Relaxed structures from a DFT study of an O vacancy near the interface of amorphous SiO2 on amorphous InGaZnO4 (model 2)

They can include metastable forms and reference structures, such as a clean host or a free molecule. Learned potentials proposed many of the starting structures, and made any amorphous part.

A periodic cell (Ga20In20O149Si35Zn20, charge +2), relaxed in HSE06:
244
Lattice="11 0 0 0 11 0 0 0 26.7144" pbc="T T T"
O 4.789 3.129 0.007
In 8.332 5.7 0.027
O 1.328 6.948 0.094
O 3.591 9.148 0.126
In 10.973 9.206 0.073
Zn 9.033 1.233 0.239
O 7.027 1.442 0.215
Zn 10.833 3.503 0.557
O 7.261 3.924 0.559
O 6.725 6.893 0.732
O 6.837 9.467 0.878
Zn 5.934 0.148 1.046
O 9.744 10.649 1.017
Ga 2.581 10.563 1.145
Zn 2.817 7.689 1.191
O 9.87 7.965 1.355
Zn 0.034 6.468 1.687
O 4.251 0.083 1.844
O 3.922 6.291 1.764
O 1.551 9.14 1.826
Zn 2.489 2.538 1.902
O 9.613 2.534 1.868
O 1.107 4.088 1.982
O 9.244 5.427 2.071
O 1.667 0.857 2.217
In 8.51 9.277 2.244
Zn 10.581 0.739 2.492
In 7.864 3.456 2.615
In 5.728 6.719 2.567
O 3.556 3.387 3.218
In 2.78 5.28 3.222
O 1.272 6.758 3.19
O 6.635 1.997 3.36
O 7.499 7.707 3.419
O 6.835 5.153 3.525
Ga 4.577 10.293 3.514
O 8.936 10.85 3.518
In 10.903 3.534 3.581
Ga 1.703 8.542 3.645
Ga 8.575 6.108 3.693
O 3.597 8.742 3.716
O 6.391 10.231 3.731
Zn 4.894 2.428 4.22
O 0.144 1.632 4.266
Ga 7.395 0.696 4.445
Zn 1.911 0.794 4.38
O 9.104 4.099 4.436
O 4.463 6.234 4.408
O 3.906 0.634 4.594
O 0.94 9.921 4.672
O 1.287 4.531 5.063
O 9.63 6.787 5.114
Zn 6.954 8.793 5.121
Ga 5.807 5.228 5.211
Zn 10.048 10.911 5.151
Ga 3.893 7.685 5.55
O 1.972 7.732 5.594
O 8.712 1.337 5.678
O 5.535 3.558 5.728
O 5.164 8.966 5.941
O 8.507 9.551 6.012
In 0.479 6.28 6.053
O 6.848 6.469 6.07
O 6.266 0.862 6.241
O 2.16 1.567 6.313
In 9.267 3.17 6.419
Ga 1.798 3.375 6.419
Ga 1.211 9.353 6.483
In 4.452 10.916 6.542
Ga 8.565 6.41 6.638
O 4.215 6.564 7.047
O 10.872 10.714 7.011
O 9.657 5.073 7.221
Zn 7.878 0.445 7.316
Zn 6.115 2.665 7.317
O 2.75 9.889 7.3
O 0.162 2.938 7.379
O 0.04 8.238 7.524
Ga 0.808 1.153 7.555
O 3.073 3.825 7.636
Ga 9.298 9.09 7.59
O 1.32 5.847 7.93
Zn 5.909 7.156 7.881
O 8.03 2.459 8.023
O 8.438 7.499 8.107
Ga 3.13 5.625 8.153
O 4.468 0.636 8.585
Zn 3.267 2.281 8.791
O 8.385 10.218 8.752
Zn 10.961 4.733 8.916
O 5.488 8.723 8.936
O 6.821 5.717 8.959
O 5.591 3.092 9.116
O 1.588 1.218 9.186
In 3.636 9.666 9.189
Ga 0.623 7.752 9.313
Ga 8.54 6.17 9.62
O 2.457 7.88 9.656
Ga 8.442 2.678 9.819
O 3.986 5.673 9.798
O 10.429 6.462 9.781
Ga 5.609 4.735 9.925
O 9.889 1.53 9.983
O 9.1 4.363 10.242
Zn 9.601 10.637 10.218
In 6.825 8.967 10.442
In 5.247 1.455 10.47
Ga 0.584 1.982 10.516
O 10.998 9.209 10.45
O 3.56 2.672 10.718
O 0.883 3.818 10.717
O 3.316 10.534 11.026
Ga 3.55 7.096 11.12
O 7.964 7.209 11.077
O 7.297 2.066 11.155
O 5.874 10.676 11.343
Ga 2.617 3.955 11.555
O 8.456 9.812 11.614
O 5.916 4.786 11.733
In 1.449 10.064 11.741
O 5.245 7.884 11.771
Zn 10.326 4.737 11.868
O 0.742 1.069 12.08
O 2.88 5.691 12.194
In 9.593 8.12 12.258
O 2.672 8.271 12.372
In 7.358 0.367 12.631
O 10.718 6.445 12.592
Zn 6.932 3.424 12.661
In 6.689 6.449 12.713
In 4.261 9.688 12.772
Zn 1.359 7.082 13.235
O 2.526 3.426 13.321
O 0.248 9.084 13.365
O 6.052 1.961 13.519
O 8.064 4.764 13.537
O 10.306 3.52 13.57
In 0.897 2.131 13.844
O 8.115 7.613 13.784
O 2.36 10.556 13.776
O 8.892 0.694 13.856
O 5.578 10.578 14.115
In 3.397 5.078 14.209
O 5.221 6.233 14.325
Si 1.089 9.91 14.515
Si 9.15 4.107 14.581
Si 5.515 1.076 14.777
O 0.101 0.109 15.014
O 2.12 6.521 15.055
O 4.043 1.538 15.238
Si 9.459 10.981 15.154
Si 8.119 8.103 15.335
O 8.944 9.473 15.32
O 8.297 3.013 15.414
O 3.989 8.247 15.54
Si 5.251 7.233 15.636
O 1.571 2.554 15.673
O 9.834 5.021 15.748
O 6.547 8.154 15.732
O 1.432 8.959 15.761
O 6.516 1.212 16.045
Si 2.498 7.786 16.028
Si 3.076 2.462 16.127
O 3.819 4.014 16.12
O 9.087 0.752 16.508
Si 7.93 1.869 16.492
O 8.796 7.208 16.468
O 5.045 6.23 16.883
Si 9.366 5.837 17.077
Si 4.62 4.762 17.391
O 2.558 7.52 17.599
O 3.088 2.003 17.651
O 5.902 3.915 17.783
O 8.222 5.066 17.909
O 7.933 2.433 17.996
O 10.522 6.198 18.144
O 0.716 0.808 18.414
Si 7.356 3.844 18.496
O 3.652 4.841 18.652
Si 1.981 1.794 18.795
Si 2.578 7.923 19.168
O 1.365 3.196 19.292
O 9.861 9.8 19.265
O 2.982 9.462 19.422
Si 10.848 0.069 19.577
Si 10.846 6.562 19.698
O 1.134 7.525 19.741
O 2.888 1.09 19.937
O 3.655 7.057 19.984
O 7.289 3.865 20.1
Si 3.786 5.468 20.15
O 9.929 1.148 20.385
O 9.7 7.448 20.436
O 0.098 5.167 20.499
Si 2.565 10.612 20.49
Si 9.301 9.005 20.604
O 0.97 10.52 20.623
Si 1.234 4.022 20.672
O 5.215 5.243 20.798
O 2.625 4.777 21.022
O 7.715 9.057 20.974
Si 6.473 4.442 21.37
Si 9.408 0.592 21.819
O 0.979 2.921 21.834
O 9.834 9.982 21.847
O 7.79 0.536 21.945
O 3.232 10.498 21.929
O 7.381 5.454 22.212
Si 7.269 10.004 22.236
O 5.902 3.239 22.286
O 5.682 9.854 22.326
O 10.056 1.514 22.975
Si 4.421 10.59 22.983
Si 0.466 2.278 23.207
O 4.901 1.07 23.406
O 9.642 4.981 23.422
O 8.844 7.377 23.373
Si 8.27 5.86 23.486
Si 5.342 2.594 23.629
O 7.863 9.7 23.73
O 1.391 1.226 24.056
O 3.994 3.319 24.222
O 0.47 3.474 24.291
O 3.873 9.855 24.309
O 0.956 6.004 24.39
Si 8.897 8.637 24.38
Si 10.783 4.897 24.524
O 6.481 2.77 24.789
O 7.531 5.597 24.872
O 10.328 9.15 24.858
O 3.183 7.335 24.968
Si 4.024 8.668 25.363
Si 2.076 6.291 25.514
O 5.598 8.306 25.45
Si 1.231 1.271 25.674
Si 3.502 3.455 25.744
O 8.197 8.124 25.794
O 2.803 4.888 25.965
O 10.22 4.928 26.08
O 10.813 1.834 26.229
O 2.421 2.31 26.289
O 1.517 10.808 26.315
Si 6.386 2.868 26.399
Si 6.77 8.238 26.526

A periodic cell (Ga20In20O149Si35Zn20, charge +2), relaxed in HSE06:
244
Lattice="11 0 0 0 11 0 0 0 26.7144" pbc="T T T"
In 0.012 9.022 0.025
In 8.474 5.822 0.13
O 3.569 9.065 0.121
Zn 9.085 1.177 0.205
O 7.044 1.493 0.16
Zn 10.853 3.557 0.54
O 7.314 3.974 0.471
O 6.746 6.938 0.697
Zn 5.927 0.197 0.936
O 6.806 9.497 0.876
O 9.793 10.555 0.963
Ga 2.584 10.513 1.096
Zn 2.67 7.575 1.173
O 9.749 7.828 1.297
O 3.902 6.255 1.719
O 4.26 0.072 1.784
Zn 2.468 2.507 1.837
O 1.528 9.148 1.831
O 9.639 2.496 1.855
O 1.12 4.032 2.01
O 1.681 0.817 2.224
O 9.089 5.336 2.199
In 8.49 9.246 2.192
Zn 10.63 0.696 2.424
In 7.851 3.463 2.486
In 5.716 6.665 2.477
Zn 10.595 6.662 2.548
In 2.759 5.217 3.149
O 1.435 6.827 3.068
O 3.534 3.323 3.195
O 6.659 1.996 3.329
O 6.645 5.003 3.398
O 7.403 7.637 3.447
Ga 4.601 10.316 3.444
In 10.835 3.53 3.547
O 8.969 10.834 3.46
Ga 1.746 8.587 3.642
O 6.401 10.263 3.718
O 3.635 8.777 3.792
Ga 8.354 5.945 4.04
Zn 4.899 2.377 4.146
Zn 1.929 0.832 4.333
O 0.159 1.654 4.297
Ga 7.467 0.708 4.366
O 4.407 6.196 4.403
O 9.046 4.032 4.483
O 9.96 6.778 4.524
O 3.913 0.604 4.574
O 0.961 9.948 4.657
Zn 7.018 8.835 4.984
O 1.251 4.585 5.064
Ga 5.71 5.072 5.085
Zn 10.101 10.951 5.115
Ga 3.872 7.679 5.475
O 1.94 7.746 5.623
O 8.719 1.34 5.661
O 5.345 3.47 5.748
O 7.209 5.935 5.734
O 8.532 9.616 5.907
In 0.312 6.337 6.023
O 5.26 8.914 5.989
O 6.282 0.828 6.279
O 2.263 1.667 6.315
In 9.338 3.162 6.396
Ga 1.873 3.46 6.362
Ga 1.166 9.368 6.47
In 4.436 10.95 6.528
O 4.353 6.658 7.028
O 10.962 10.798 6.983
O 9.686 5.163 7.142
Zn 7.944 0.421 7.266
Zn 6.159 2.598 7.254
Ga 8.036 5.93 7.341
O 2.75 9.883 7.271
O 0.225 3.023 7.418
Ga 0.91 1.21 7.532
O 10.873 8.238 7.49
Ga 9.092 8.936 7.484
Zn 5.826 7.865 7.594
O 2.99 3.998 7.699
O 7.825 7.646 7.895
O 8.101 2.49 8.031
O 1.351 6.074 7.979
Ga 3.194 5.81 8.141
O 4.43 0.659 8.585
O 8.388 10.169 8.693
Zn 3.349 2.416 8.768
Zn 0.142 4.676 8.783
O 7.249 5.309 8.926
O 5.534 3.075 9.016
O 5.329 8.823 9.131
O 1.678 1.26 9.174
Ga 0.605 7.622 9.223
In 3.484 9.777 9.22
O 10.333 6.315 9.624
O 4.176 5.798 9.734
O 2.44 7.884 9.679
Ga 8.512 2.551 9.839
Ga 5.671 4.696 9.836
O 9.953 1.407 9.957
Ga 8.632 5.806 10.091
Zn 9.618 10.503 10.137
In 5.258 1.408 10.433
Ga 0.628 1.926 10.515
In 6.781 8.902 10.524
O 10.975 9.061 10.475
O 9.129 4.116 10.64
O 3.655 2.712 10.731
O 0.936 3.775 10.712
O 7.283 1.96 11.103
Ga 3.622 7.112 11.111
O 3.252 10.582 11.086
O 7.966 7.125 11.156
O 5.831 10.647 11.402
Ga 2.648 3.925 11.572
O 6.103 4.781 11.613
O 8.439 9.753 11.601
In 1.41 9.995 11.762
O 5.298 7.859 11.859
Zn 10.502 4.58 12.04
O 0.741 1.03 12.095
O 2.977 5.664 12.166
In 9.612 8.091 12.289
O 2.712 8.261 12.381
O 10.792 6.41 12.486
In 7.349 0.322 12.645
Zn 7.026 3.381 12.593
In 6.696 6.394 12.804
In 4.25 9.718 12.805
Zn 1.399 7.061 13.214
O 2.477 3.43 13.333
O 0.254 9.039 13.396
O 6.114 1.974 13.538
O 8.074 4.71 13.598
O 10.338 3.455 13.686
O 8.176 7.549 13.826
O 2.338 10.547 13.817
O 8.873 0.657 13.88
In 0.934 2.038 13.89
O 5.582 10.596 14.144
In 3.38 5.049 14.238
O 5.216 6.181 14.356
Si 1.078 9.882 14.554
Si 9.158 4.073 14.655
Si 5.546 1.1 14.791
O 0.083 0.083 15.037
O 2.106 6.505 15.051
O 4.068 1.572 15.227
Si 9.439 10.959 15.188
O 8.952 9.442 15.341
Si 8.127 8.073 15.366
O 8.327 2.993 15.51
O 3.98 8.214 15.537
Si 5.25 7.212 15.649
O 1.603 2.538 15.701
O 6.54 8.145 15.689
O 9.842 5.042 15.772
O 1.421 8.931 15.793
Si 2.492 7.758 16.044
O 6.513 1.214 16.085
O 3.837 4.019 16.15
Si 3.107 2.461 16.161
O 8.754 7.195 16.535
O 9.07 0.712 16.551
Si 7.928 1.843 16.567
O 5.077 6.229 16.91
Si 9.372 5.83 17.118
Si 4.642 4.764 17.426
O 2.567 7.494 17.61
O 3.129 1.994 17.679
O 5.918 3.914 17.828
O 8.254 5.022 17.939
O 7.917 2.395 18.073
O 10.537 6.209 18.161
O 0.741 0.821 18.414
Si 7.37 3.829 18.555
O 3.659 4.86 18.668
Si 2.004 1.8 18.818
Si 2.579 7.937 19.175
O 9.863 9.816 19.249
O 1.398 3.213 19.296
O 2.991 9.477 19.4
Si 10.861 0.075 19.569
Si 10.854 6.582 19.718
O 1.131 7.559 19.744
O 2.897 1.093 19.966
O 3.649 7.079 20
O 7.323 3.899 20.153
Si 3.802 5.493 20.166
O 9.956 1.169 20.368
O 9.695 7.467 20.433
O 0.128 5.187 20.507
Si 2.571 10.606 20.497
Si 9.294 9.027 20.593
O 0.976 10.508 20.608
Si 1.26 4.036 20.683
O 5.253 5.303 20.77
O 2.654 4.786 21.039
O 7.707 9.095 20.953
Si 6.47 4.48 21.402
Si 9.417 0.618 21.8
O 0.996 2.928 21.829
O 9.835 10.007 21.826
O 7.797 0.581 21.894
O 3.219 10.46 21.938
O 5.829 3.264 22.243
Si 7.267 10.056 22.212
O 7.333 5.466 22.309
O 5.681 9.911 22.321
O 10.072 1.521 22.963
Si 4.407 10.62 22.992
Si 0.477 2.292 23.207
O 4.843 1.12 23.378
O 9.637 5.029 23.412
O 8.81 7.434 23.355
Si 8.273 5.909 23.541
Si 5.292 2.638 23.604
O 7.88 9.777 23.698
O 1.418 1.259 24.056
O 3.962 3.383 24.207
O 0.45 3.489 24.278
O 0.984 6.008 24.253
O 3.889 9.922 24.345
Si 8.901 8.701 24.352
Si 10.797 4.93 24.496
O 6.465 2.813 24.726
O 3.262 7.35 24.793
O 10.347 9.177 24.815
O 7.619 5.689 24.971
Si 4.029 8.675 25.338
Si 2.089 6.39 25.363
O 5.613 8.352 25.412
Si 1.264 1.297 25.676
Si 3.497 3.551 25.736
O 8.206 8.251 25.782
O 2.776 4.984 25.929
O 10.284 4.974 26.06
O 10.846 1.851 26.24
O 2.433 2.381 26.298
Si 6.412 2.937 26.336
O 1.565 10.835 26.29
O 1.324 7.189 26.547
Si 6.77 8.279 26.495
O 4.814 3.222 26.68

A periodic cell (Ga20In20O149Si35Zn20), relaxed in HSE06:
244
Lattice="11 0 0 0 11 0 0 0 26.7144" pbc="T T T"
O 6.948 1.424 0.124
In 8.342 5.708 0.054
O 3.531 9.086 0.125
In 10.987 9.06 0.076
Zn 9.014 1.171 0.201
O 7.213 3.915 0.524
Zn 10.724 3.532 0.645
O 6.704 6.883 0.727
Zn 5.879 0.116 0.93
O 6.809 9.45 0.904
O 9.744 10.577 0.986
Ga 2.542 10.561 1.098
Zn 2.659 7.604 1.22
O 9.755 7.879 1.34
O 9.495 2.413 1.742
O 3.945 6.277 1.694
O 4.23 0.063 1.788
Zn 2.351 2.59 1.787
O 1.461 9.21 1.804
O 0.986 4.088 2.085
O 9 5.355 2.072
O 1.647 0.878 2.166
In 8.498 9.257 2.262
Zn 10.562 0.774 2.425
Zn 10.667 6.588 2.388
In 7.894 3.442 2.577
In 5.716 6.659 2.567
O 1.473 6.887 2.934
O 3.524 3.381 3.038
In 2.788 5.292 3.164
O 6.617 2.038 3.394
O 7.425 7.639 3.473
Ga 4.548 10.317 3.464
Ga 1.634 8.637 3.633
O 8.922 10.811 3.55
O 6.696 5.067 3.672
O 6.345 10.234 3.748
Ga 8.455 5.978 3.841
O 3.524 8.823 3.758
In 0.055 3.656 3.903
Zn 4.829 2.411 4.038
O 0.143 1.667 4.197
Zn 1.913 0.869 4.307
Ga 7.369 0.69 4.44
O 9.097 4.075 4.38
O 4.362 6.318 4.389
O 10.05 6.708 4.4
O 3.872 0.655 4.538
O 0.92 10.046 4.622
Zn 10.116 0.128 5.136
O 1.562 4.694 5.084
Zn 6.883 8.754 5.064
Ga 5.589 5.216 5.268
O 1.775 7.819 5.541
Ga 3.695 7.769 5.484
O 8.648 1.317 5.665
O 4.654 3.671 5.672
O 5.103 8.963 5.986
Ga 2.78 3.668 6.137
In 0.253 6.409 6.111
O 8.281 9.524 6.139
O 6.2 0.978 6.224
O 2.29 1.889 6.227
O 6.613 6.463 6.188
In 8.849 3.25 6.426
In 4.387 0.026 6.527
Ga 1.098 9.52 6.477
O 0.019 0.003 6.922
O 3.952 6.697 7.027
O 9.633 5.394 7.095
Zn 6.257 2.771 7.219
O 2.746 9.856 7.231
Zn 7.879 0.32 7.301
Ga 7.767 5.596 7.344
Ga 0.844 1.56 7.388
O 10.75 3.02 7.357
O 10.864 8.344 7.442
Zn 5.617 7.665 7.51
Ga 9.015 8.742 7.596
O 2.803 4.148 7.89
O 7.979 2.12 8.229
O 1.071 6.123 8.194
O 8.129 7.298 8.3
Ga 2.961 5.98 8.377
Zn 10.91 4.553 8.546
O 4.416 0.605 8.579
O 8.374 10.022 8.813
Zn 3.335 2.53 8.865
O 5.392 3.092 8.921
O 5.433 8.727 9.037
O 1.636 1.526 9.053
O 7.202 5.149 9.107
Ga 0.647 7.819 9.229
In 3.563 9.689 9.167
O 2.565 7.752 9.562
Ga 8.614 2.679 9.839
O 4.176 5.778 9.808
Ga 8.682 6.171 9.819
Ga 5.619 4.623 9.937
O 0.484 9.567 10.046
Zn 9.802 10.55 10.043
O 9.513 4.373 10.127
O 9.963 1.484 10.21
O 10.268 7.11 10.207
In 5.355 1.377 10.333
In 7.004 8.959 10.323
Ga 0.69 1.982 10.537
O 3.787 2.682 10.827
O 1.07 3.761 10.94
O 3.457 10.538 11.044
O 7.35 2.166 11.128
Ga 3.684 7.071 11.151
O 7.848 7.124 11.176
O 6.079 10.66 11.277
O 8.686 9.734 11.557
Ga 2.775 3.87 11.698
In 1.554 10.082 11.74
O 5.909 4.748 11.761
Zn 10.591 4.658 11.913
O 5.286 7.877 11.876
O 0.947 1.082 12.109
In 9.632 7.947 12.242
O 3.002 5.654 12.252
O 2.693 8.239 12.296
In 7.587 0.393 12.467
Zn 6.913 3.395 12.696
In 4.369 9.652 12.743
O 10.763 6.311 12.807
In 6.671 6.421 12.773
Zn 1.447 7.031 13.187
O 0.295 9.05 13.295
O 6.194 1.839 13.521
O 2.663 3.384 13.468
O 10.351 3.446 13.626
O 8.082 4.714 13.571
O 8.15 7.569 13.834
O 2.438 10.465 13.797
O 8.946 0.666 13.88
In 0.976 2.104 13.882
O 5.6 10.475 14.156
In 3.479 5.078 14.274
O 5.282 6.218 14.419
Si 1.13 9.84 14.477
Si 9.183 4.068 14.596
Si 5.619 0.973 14.768
O 0.161 0.049 14.995
O 2.177 6.49 15.08
Si 9.524 10.944 15.163
O 4.171 1.51 15.261
Si 8.163 8.08 15.366
O 8.999 9.444 15.368
O 8.327 2.991 15.459
O 4.028 8.225 15.626
O 1.652 2.442 15.731
Si 5.302 7.231 15.716
O 1.433 8.896 15.745
O 9.87 4.985 15.768
O 6.598 8.149 15.807
Si 2.522 7.757 16.048
O 6.609 1.107 16.057
Si 3.174 2.402 16.14
O 3.885 3.976 16.16
O 9.19 0.741 16.518
Si 7.992 1.816 16.507
O 8.827 7.177 16.508
O 5.101 6.21 16.957
Si 9.403 5.801 17.089
Si 4.664 4.733 17.427
O 2.544 7.501 17.626
O 3.178 1.959 17.68
O 5.935 3.881 17.844
O 8.271 5.014 17.931
O 7.96 2.378 18.019
O 10.557 6.172 18.16
O 0.763 0.79 18.413
Si 7.404 3.796 18.522
O 3.66 4.825 18.658
Si 2.032 1.774 18.793
Si 2.578 7.916 19.186
O 1.414 3.186 19.272
O 9.878 9.786 19.253
O 2.995 9.452 19.435
Si 10.87 0.056 19.561
Si 10.861 6.552 19.711
O 1.134 7.534 19.771
O 2.904 1.074 19.967
O 3.651 7.047 20.002
O 7.346 3.84 20.128
Si 3.808 5.459 20.148
O 9.945 1.14 20.352
O 9.7 7.438 20.431
O 0.138 5.155 20.501
Si 2.571 10.595 20.511
Si 9.304 9 20.596
O 0.975 10.502 20.62
Si 1.272 4.002 20.661
O 5.266 5.261 20.734
O 2.665 4.75 21.029
O 7.715 9.065 20.957
Si 6.491 4.447 21.363
Si 9.415 0.597 21.791
O 0.997 2.888 21.796
O 9.836 9.986 21.828
O 7.796 0.548 21.898
O 3.213 10.453 21.955
O 5.852 3.262 22.248
O 7.365 5.463 22.227
Si 7.268 10.023 22.218
O 5.678 9.9 22.307
O 10.056 1.526 22.938
Si 4.414 10.614 22.997
Si 0.469 2.285 23.187
O 4.848 1.12 23.355
O 9.618 4.992 23.414
O 8.81 7.4 23.364
Si 8.257 5.877 23.504
Si 5.284 2.641 23.603
O 7.861 9.73 23.706
O 1.39 1.244 24.036
O 3.937 3.378 24.178
O 0.47 3.498 24.235
O 0.93 6.021 24.29
Si 8.875 8.655 24.383
O 3.918 9.921 24.355
Si 10.773 4.908 24.512
O 6.434 2.812 24.742
O 3.213 7.373 24.791
O 7.527 5.625 24.89
O 10.305 9.157 24.854
Si 2.054 6.403 25.386
Si 4.006 8.674 25.361
O 5.583 8.32 25.457
Si 1.207 1.307 25.66
Si 3.451 3.548 25.708
O 8.162 8.159 25.783
O 2.763 4.993 25.905
O 10.218 4.92 26.056
O 10.789 1.863 26.194
O 2.366 2.407 26.259
O 1.538 10.85 26.264
Si 6.338 2.882 26.36
Si 6.746 8.229 26.54
O 1.307 7.182 26.584
O 4.743 3.186 26.659

A periodic cell (Ga20In20O149Si35Zn20), relaxed in HSE06:
244
Lattice="11 0 0 0 11 0 0 0 26.7144" pbc="T T T"
O 6.942 1.418 0.135
In 8.343 5.703 0.067
In 0.002 9.051 0.093
O 3.541 9.09 0.138
Zn 9.016 1.162 0.2
O 7.215 3.911 0.535
Zn 10.732 3.523 0.666
O 6.699 6.876 0.735
Zn 5.869 0.106 0.929
O 6.805 9.443 0.906
O 9.754 10.569 0.984
Ga 2.542 10.567 1.121
Zn 2.66 7.614 1.239
O 9.772 7.869 1.365
O 9.482 2.404 1.735
O 3.937 6.284 1.72
O 4.23 0.067 1.809
Zn 2.362 2.6 1.823
O 1.479 9.211 1.833
O 0.983 4.086 2.113
O 8.991 5.363 2.101
O 1.653 0.887 2.191
In 8.499 9.245 2.246
Zn 10.562 0.785 2.428
Zn 10.658 6.565 2.423
In 7.901 3.442 2.582
In 5.717 6.656 2.578
O 1.454 6.892 2.959
O 3.532 3.393 3.081
In 2.779 5.306 3.195
O 6.62 2.044 3.411
O 7.432 7.631 3.482
Ga 4.536 10.322 3.485
O 8.912 10.807 3.52
O 6.686 5.061 3.69
Ga 1.641 8.625 3.673
O 3.522 8.835 3.819
O 6.336 10.221 3.756
Ga 8.435 5.968 3.88
In 0.087 3.658 3.957
Zn 4.833 2.407 4.073
O 0.112 1.659 4.207
Zn 1.901 0.88 4.336
Ga 7.375 0.665 4.396
O 9.109 4.055 4.386
O 4.354 6.345 4.407
O 10.039 6.646 4.486
O 3.876 0.653 4.577
O 0.901 10.04 4.635
Zn 10.095 0.052 5.128
O 1.595 4.713 5.083
Zn 6.911 8.746 5.077
Ga 5.561 5.255 5.281
O 8.632 1.269 5.645
O 1.775 7.821 5.586
Ga 3.708 7.784 5.558
O 4.712 3.671 5.721
O 5.16 8.938 6.027
Ga 2.803 3.695 6.136
O 8.361 9.506 6.081
O 6.198 0.963 6.245
O 2.254 1.94 6.183
O 6.688 6.397 6.204
In 0.188 6.474 6.225
In 8.844 3.153 6.386
Ga 1.09 9.557 6.497
In 4.418 10.962 6.549
O 0.026 0.064 6.911
O 4.039 6.684 7.055
O 2.753 9.837 7.224
Zn 7.881 0.347 7.297
Ga 0.812 1.65 7.346
Zn 6.146 2.637 7.317
O 10.751 3.164 7.268
Ga 7.714 5.262 7.25
O 9.519 5.745 7.505
O 10.85 8.396 7.466
Zn 5.76 7.633 7.596
Ga 8.988 8.799 7.626
O 2.844 4.163 7.883
O 7.966 2.175 8.205
O 1.089 6.131 8.181
Ga 2.982 5.996 8.374
O 7.869 7.644 8.502
O 4.375 0.644 8.571
Zn 10.858 4.605 8.627
O 8.435 10.194 8.765
Zn 3.317 2.544 8.872
O 1.582 1.604 9.012
O 5.383 3.075 9.006
O 7.119 5.246 9.022
O 5.366 8.781 9.053
Ga 0.66 7.851 9.238
In 3.523 9.706 9.184
Ga 8.655 6.257 9.649
O 2.561 7.753 9.554
O 4.151 5.764 9.831
Ga 8.572 2.686 9.851
Ga 5.619 4.642 9.946
O 0.547 9.616 10.032
Zn 9.857 10.587 10.026
O 9.433 4.388 10.134
O 10.245 7.155 10.149
O 9.951 1.526 10.197
In 7.057 8.932 10.22
In 5.234 1.322 10.431
Ga 0.673 2.034 10.527
O 3.685 2.667 10.844
O 1.023 3.824 10.903
O 7.32 2.142 11.125
O 3.48 10.613 11.051
Ga 3.684 7.076 11.153
O 7.865 7.076 11.165
O 6.089 10.608 11.278
O 8.715 9.728 11.493
Ga 2.72 3.915 11.69
O 5.9 4.729 11.762
In 1.567 10.13 11.763
Zn 10.504 4.671 11.898
O 5.279 7.841 11.884
O 0.928 1.123 12.091
In 9.609 7.929 12.205
O 2.972 5.686 12.258
O 2.699 8.284 12.269
In 7.611 0.375 12.416
Zn 6.897 3.372 12.701
In 4.409 9.634 12.714
O 10.766 6.323 12.769
In 6.681 6.408 12.757
Zn 1.435 7.071 13.171
O 0.295 9.047 13.297
O 6.167 1.802 13.49
O 2.619 3.418 13.46
O 10.327 3.443 13.619
O 8.063 4.702 13.573
O 8.148 7.567 13.827
O 2.41 10.502 13.793
O 8.914 0.649 13.875
In 0.962 2.115 13.883
O 5.557 10.452 14.183
In 3.459 5.096 14.274
O 5.277 6.209 14.416
Si 1.115 9.854 14.478
Si 9.164 4.057 14.597
Si 5.596 0.961 14.756
O 0.135 0.058 14.99
O 2.158 6.518 15.068
O 4.156 1.53 15.246
Si 9.501 10.938 15.16
Si 8.161 8.069 15.361
O 8.995 9.435 15.374
O 8.304 2.983 15.457
O 4.027 8.223 15.624
O 1.637 2.446 15.734
Si 5.298 7.225 15.711
O 9.858 4.967 15.771
O 6.598 8.136 15.806
O 1.439 8.926 15.754
O 6.583 1.106 16.047
Si 2.517 7.773 16.044
Si 3.161 2.409 16.138
O 3.863 3.986 16.162
O 9.163 0.735 16.515
Si 7.965 1.809 16.504
O 8.829 7.167 16.501
O 5.094 6.21 16.957
Si 9.392 5.789 17.09
Si 4.651 4.735 17.427
O 2.537 7.503 17.621
O 3.169 1.96 17.677
O 5.917 3.876 17.844
O 8.254 5.007 17.929
O 7.937 2.369 18.018
O 10.542 6.157 18.168
O 0.759 0.791 18.423
Si 7.386 3.79 18.52
O 3.654 4.828 18.666
Si 2.032 1.773 18.797
Si 2.571 7.914 19.181
O 1.415 3.183 19.285
O 9.879 9.786 19.268
O 2.987 9.451 19.432
Si 10.87 0.056 19.574
Si 10.855 6.546 19.714
O 1.128 7.529 19.766
O 2.909 1.071 19.968
O 3.645 7.05 20.003
O 7.331 3.836 20.128
Si 3.806 5.463 20.153
O 9.946 1.138 20.369
O 9.699 7.434 20.441
O 0.137 5.153 20.511
Si 2.574 10.593 20.512
Si 9.308 8.997 20.609
O 0.978 10.506 20.632
Si 1.273 4.002 20.671
O 5.263 5.27 20.745
O 2.665 4.753 21.039
O 7.72 9.063 20.977
Si 6.485 4.446 21.367
Si 9.423 0.593 21.809
O 1.003 2.891 21.812
O 9.842 9.981 21.843
O 7.805 0.545 21.925
O 3.224 10.446 21.953
O 7.369 5.452 22.235
Si 7.276 10.019 22.24
O 5.845 3.265 22.258
O 5.686 9.898 22.333
O 10.068 1.52 22.956
Si 4.415 10.613 23.005
Si 0.479 2.284 23.202
O 4.841 1.122 23.362
O 9.618 4.979 23.435
O 8.813 7.388 23.379
Si 8.256 5.865 23.516
Si 5.279 2.642 23.613
O 7.871 9.721 23.727
O 1.402 1.245 24.053
O 3.936 3.379 24.195
O 0.478 3.496 24.253
O 0.927 6.02 24.312
Si 8.883 8.642 24.399
O 3.914 9.922 24.364
Si 10.773 4.902 24.532
O 6.43 2.808 24.753
O 3.209 7.375 24.805
O 7.524 5.617 24.903
O 10.314 9.137 24.873
Si 2.054 6.404 25.403
Si 4.005 8.676 25.371
O 5.583 8.315 25.458
Si 1.216 1.307 25.677
Si 3.452 3.55 25.724
O 8.166 8.145 25.801
O 2.766 4.996 25.923
O 10.219 4.914 26.078
O 10.795 1.861 26.208
O 2.37 2.409 26.28
O 1.545 10.851 26.284
Si 6.338 2.879 26.371
Si 6.742 8.219 26.543
O 1.312 7.184 26.603
O 4.745 3.19 26.676
